Relaxed point defects in Sc2RuHg (Fm-3m)

Each is one defect in a periodic cell, named by the atoms that it adds and removes. Nearby atoms may have rearranged, and its site needn't be the most stable one. Unless it was free, the lattice is the bulk crystal's, which may come from another functional.

One Sc vacancy (Hg12Ru12Sc23), relaxed in r2SCAN:
47
Lattice="0 6.6768 -6.6768 0 -6.6768 -6.6768 -10.0153 0 10.0153" pbc="T T T"
Ru -3.354 -0.002 -9.984
Sc -1.547 -1.626 -8.357
Sc -1.618 1.593 -8.448
Ru -3.338 -3.301 -6.677
Hg -3.338 -0.029 -6.677
Ru -3.338 3.32 -6.677
Hg -0.074 3.389 -6.722
Ru -0.023 0.052 -6.626
Sc -1.593 -1.753 -5.096
Sc -1.811 -5.006 -4.989
Sc -5.13 -1.626 -4.997
Sc -1.709 1.684 -5.019
Sc -5.059 1.593 -4.906
Sc -1.563 5.125 -4.904
Ru -3.323 -0.002 -3.37
Ru -0.025 3.294 -3.384
Ru -6.652 -3.382 -3.293
Hg -3.379 -3.276 -3.344
Ru -0.054 -3.27 -3.29
Hg -0.045 -0.034 -3.295
Hg -3.298 3.401 -3.333
Hg -7.176 0.514 -2.833
Sc -5.114 -1.552 -1.773
Sc -4.968 -4.993 -1.658
Sc -8.346 -1.775 -1.669
Sc -1.698 -1.672 -1.674
Sc -4.866 1.67 -1.687
Sc -1.567 1.767 -1.574
Sc -5.084 4.924 -1.58
Hg -9.516 0.514 -0.506
Hg -7.134 2.875 -0.466
Ru -6.654 -6.625 -0.05
Ru -0.06 -0.048 -0.061
Hg -6.603 -3.288 0.045
Hg -3.338 -0.052 0
Ru -6.617 -0.048 0.061
Sc -8.33 -5.003 1.564
Sc -5.11 1.767 1.574
Sc -8.454 -1.667 1.665
Sc -4.979 -1.672 1.674
Sc -8.238 5.01 1.674
Sc -8.362 1.674 1.775
Ru -6.623 -3.27 3.29
Hg -6.632 -0.034 3.295
Hg -9.558 -3.802 3.805
Sc -8.346 -1.566 5.008
Sc -8.346 1.679 5.008
